Relaxed surfaces of Ti6Ta2C7 (Fm-3m)

Miller indices refer to the conventional cell with roughly a = 8.7 Å. A slab's termination, or an adsorbate's site, needn't be the most stable one. Unless it was free, the lattice is the bulk crystal's, which may come from another functional.

A (100) slab (21 C, 6 Ta and 18 Ti atoms), relaxed in r2SCAN with the first 15 atoms held:
45
Lattice="6.1723 0 0 0 6.1723 0 0 0 25.8804" pbc="T T F"
C 0 0 11.814
C 3.086 0 11.814
Ti 1.494 1.494 11.814
Ti 4.678 1.494 11.814
C 0 3.086 11.814
Ti 1.494 4.678 11.814
Ti 4.678 4.678 11.814
Ti 0 0 13.928
Ta 3.086 0 13.997
C 1.543 1.543 13.997
C 4.629 1.543 13.997
Ta 0 3.086 13.997
C 1.543 4.629 13.997
C 4.629 4.629 13.997
Ti 3.086 3.086 14.066
C 3.086 0 7.37
C 0 3.086 7.37
C 3.086 3.086 7.476
Ti 1.607 1.607 7.56
Ti 4.565 1.607 7.56
Ti 1.607 4.565 7.56
Ti 4.565 4.565 7.56
C 1.543 1.543 9.624
C 4.629 1.543 9.624
Ti 3.086 3.086 9.637
C 1.543 4.629 9.624
C 4.629 4.629 9.624
Ti 0 0 9.687
Ta 3.086 0 9.675
Ta 0 3.086 9.675
Ti 1.594 1.594 16.147
Ti 4.578 1.594 16.147
Ti 1.594 4.578 16.147
Ti 4.578 4.578 16.147
C 3.086 0 16.218
C 0 3.086 16.218
C 3.086 3.086 16.177
Ta 3.086 0 18.252
Ta 0 3.086 18.252
Ti 3.086 3.086 18.283
Ti 0 0 18.355
C 1.536 1.536 18.409
C 4.637 1.536 18.409
C 1.536 4.637 18.409
C 4.637 4.637 18.409
